Relaxed structures: CdHfF6

Films of CdHfF6 with (001) faces were cut to different thicknesses. Each has the bulk's composition, and bare surfaces. The in-plane lattice was held at the bulk's, and all atoms relaxed.

CdHfF6 (Fm-3m), relaxed in r2SCAN+D3(BJ)-ATM:
{"group": "Fm-3m", "cell": {"a": 8.425}, "sites": [["Cd", "4a", 0, 0, 0], ["F", "24e", 0, 0, 0.2628], ["Hf", "4b", 0, 0, 0.5]]}

The (001) surface of CdHfF6 (Fm-3m), 4.2 Å film, relaxed in HSE06:
8
Lattice="5.9885 0 0 0 5.9885 0 0 0 16.9965" pbc="T T F"
F 0 0 6.562
Hf 0 0 8.498
F 1.46 1.46 8.498
F 4.529 1.46 8.498
Cd 2.994 2.994 8.498
F 1.46 4.529 8.498
F 4.529 4.529 8.498
F 0 0 10.435

The (001) surface of CdHfF6 (Fm-3m), 4.2 Å film, relaxed in PBEsol:
8
Lattice="5.9604 0 0 0 5.9604 0 0 0 16.9965" pbc="T T F"
F 0 0 6.563
Hf 0 0 8.498
F 1.456 1.456 8.498
F 4.504 1.456 8.498
Cd 2.98 2.98 8.498
F 1.456 4.504 8.498
F 4.504 4.504 8.498
F 0 0 10.434

The (001) surface of CdHfF6 (Fm-3m), 4.2 Å film, relaxed in r2SCAN:
8
Lattice="5.9662 0 0 0 5.9662 0 0 0 16.9965" pbc="T T F"
F 0 0 6.562
Hf 0 0 8.498
F 1.456 1.456 8.498
F 4.51 1.456 8.498
Cd 2.983 2.983 8.498
F 1.456 4.51 8.498
F 4.51 4.51 8.498
F 0 0 10.435

The (001) surface of CdHfF6 (Fm-3m), 4.2 Å film, relaxed in r2SCAN+D3(BJ)-ATM:
8
Lattice="5.9577 0 0 0 5.9577 0 0 0 16.9965" pbc="T T F"
F 0 0 6.562
Hf 0 0 8.498
F 1.455 1.455 8.498
F 4.503 1.455 8.498
Cd 2.979 2.979 8.498
F 1.455 4.503 8.498
F 4.503 4.503 8.498
F 0 0 10.435

The (001) surface of CdHfF6 (Fm-3m), 8.4 Å film, relaxed in HSE06:
16
Lattice="5.9885 0 0 0 5.9885 0 0 0 21.2111" pbc="T T F"
F 0 0 6.377
Hf 0 0 8.277
F 1.435 1.435 8.395
F 4.553 1.435 8.395
F 1.435 4.553 8.395
F 4.553 4.553 8.395
Cd 2.994 2.994 8.705
F 0 0 10.343
F 2.994 2.994 10.868
Cd 0 0 12.506
F 1.559 1.559 12.816
F 4.429 1.559 12.816
F 1.559 4.429 12.816
F 4.429 4.429 12.816
Hf 2.994 2.994 12.934
F 2.994 2.994 14.835

The (001) surface of CdHfF6 (Fm-3m), 8.4 Å film, relaxed in PBEsol:
16
Lattice="5.9604 0 0 0 5.9604 0 0 0 21.2111" pbc="T T F"
F 0 0 6.382
Hf 0 0 8.281
F 1.433 1.433 8.396
F 4.528 1.433 8.396
F 1.433 4.528 8.396
F 4.528 4.528 8.396
Cd 2.98 2.98 8.716
F 0 0 10.343
F 2.98 2.98 10.868
Cd 0 0 12.495
F 1.547 1.547 12.815
F 4.413 1.547 12.815
F 1.547 4.413 12.815
F 4.413 4.413 12.815
Hf 2.98 2.98 12.93
F 2.98 2.98 14.829

The (001) surface of CdHfF6 (Fm-3m), 8.4 Å film, relaxed in r2SCAN:
16
Lattice="5.9662 0 0 0 5.9662 0 0 0 21.2111" pbc="T T F"
F 0 0 6.384
Hf 0 0 8.284
F 1.433 1.433 8.4
F 4.533 1.433 8.4
F 1.433 4.533 8.4
F 4.533 4.533 8.4
Cd 2.983 2.983 8.706
F 0 0 10.346
F 2.983 2.983 10.865
Cd 0 0 12.505
F 1.55 1.55 12.811
F 4.417 1.55 12.811
F 1.55 4.417 12.811
F 4.417 4.417 12.811
Hf 2.983 2.983 12.927
F 2.983 2.983 14.827

The (001) surface of CdHfF6 (Fm-3m), 8.4 Å film, relaxed in r2SCAN+D3(BJ)-ATM:
16
Lattice="5.9577 0 0 0 5.9577 0 0 0 21.2111" pbc="T T F"
F 0 0 6.384
Hf 0 0 8.284
F 1.432 1.432 8.402
F 4.525 1.432 8.402
F 1.432 4.525 8.402
F 4.525 4.525 8.402
Cd 2.979 2.979 8.71
F 0 0 10.344
F 2.979 2.979 10.867
Cd 0 0 12.501
F 1.547 1.547 12.809
F 4.411 1.547 12.809
F 1.547 4.411 12.809
F 4.411 4.411 12.809
Hf 2.979 2.979 12.927
F 2.979 2.979 14.827

The (001) surface of CdHfF6 (Fm-3m), 12.6 Å film, relaxed in HSE06:
24
Lattice="5.9885 0 0 0 5.9885 0 0 0 25.4256" pbc="T T F"
F 0 0 6.478
Hf 0 0 8.387
F 1.437 1.437 8.429
F 4.552 1.437 8.429
F 1.437 4.552 8.429
F 4.552 4.552 8.429
Cd 2.994 2.994 8.548
F 0 0 10.441
F 2.994 2.994 10.72
Cd 0 0 12.713
F 1.58 1.58 12.713
F 4.408 1.58 12.713
Hf 2.994 2.994 12.713
F 1.58 4.408 12.713
F 4.408 4.408 12.713
F 2.994 2.994 14.706
F 0 0 14.984
Cd 2.994 2.994 16.878
Hf 0 0 17.038
F 1.437 1.437 16.997
F 4.552 1.437 16.997
F 1.437 4.552 16.997
F 4.552 4.552 16.997
F 0 0 18.948

The (001) surface of CdHfF6 (Fm-3m), 12.6 Å film, relaxed in PBEsol:
24
Lattice="5.9604 0 0 0 5.9604 0 0 0 25.4256" pbc="T T F"
F 0 0 6.499
Hf 0 0 8.406
F 1.434 1.434 8.443
F 4.527 1.434 8.443
F 1.434 4.527 8.443
F 4.527 4.527 8.443
Cd 2.98 2.98 8.564
F 0 0 10.457
F 2.98 2.98 10.724
Cd 0 0 12.713
F 1.569 1.569 12.713
F 4.392 1.569 12.713
Hf 2.98 2.98 12.713
F 1.569 4.392 12.713
F 4.392 4.392 12.713
F 2.98 2.98 14.702
F 0 0 14.968
Cd 2.98 2.98 16.862
Hf 0 0 17.019
F 1.434 1.434 16.983
F 4.527 1.434 16.983
F 1.434 4.527 16.983
F 4.527 4.527 16.983
F 0 0 18.927

The (001) surface of CdHfF6 (Fm-3m), 12.6 Å film, relaxed in r2SCAN:
24
Lattice="5.9662 0 0 0 5.9662 0 0 0 25.4256" pbc="T T F"
F 0 0 6.5
Hf 0 0 8.409
F 1.434 1.434 8.449
F 4.532 1.434 8.449
F 1.434 4.532 8.449
F 4.532 4.532 8.449
Cd 2.983 2.983 8.556
F 0 0 10.46
F 2.983 2.983 10.721
Cd 0 0 12.713
F 1.57 1.57 12.713
F 4.396 1.57 12.713
Hf 2.983 2.983 12.713
F 1.57 4.396 12.713
F 4.396 4.396 12.713
F 2.983 2.983 14.704
F 0 0 14.966
Cd 2.983 2.983 16.87
Hf 0 0 17.017
F 1.434 1.434 16.977
F 4.532 1.434 16.977
F 1.434 4.532 16.977
F 4.532 4.532 16.977
F 0 0 18.926

The (001) surface of CdHfF6 (Fm-3m), 12.6 Å film, relaxed in r2SCAN+D3(BJ)-ATM:
24
Lattice="5.9577 0 0 0 5.9577 0 0 0 25.4256" pbc="T T F"
F 0 0 6.506
Hf 0 0 8.415
F 1.433 1.433 8.456
F 4.525 1.433 8.456
F 1.433 4.525 8.456
F 4.525 4.525 8.456
Cd 2.979 2.979 8.56
F 0 0 10.464
F 2.979 2.979 10.723
Cd 0 0 12.713
F 1.567 1.567 12.713
F 4.39 1.567 12.713
Hf 2.979 2.979 12.713
F 1.567 4.39 12.713
F 4.39 4.39 12.713
F 2.979 2.979 14.703
F 0 0 14.962
Cd 2.979 2.979 16.866
Hf 0 0 17.011
F 1.433 1.433 16.97
F 4.525 1.433 16.97
F 1.433 4.525 16.97
F 4.525 4.525 16.97
F 0 0 18.92
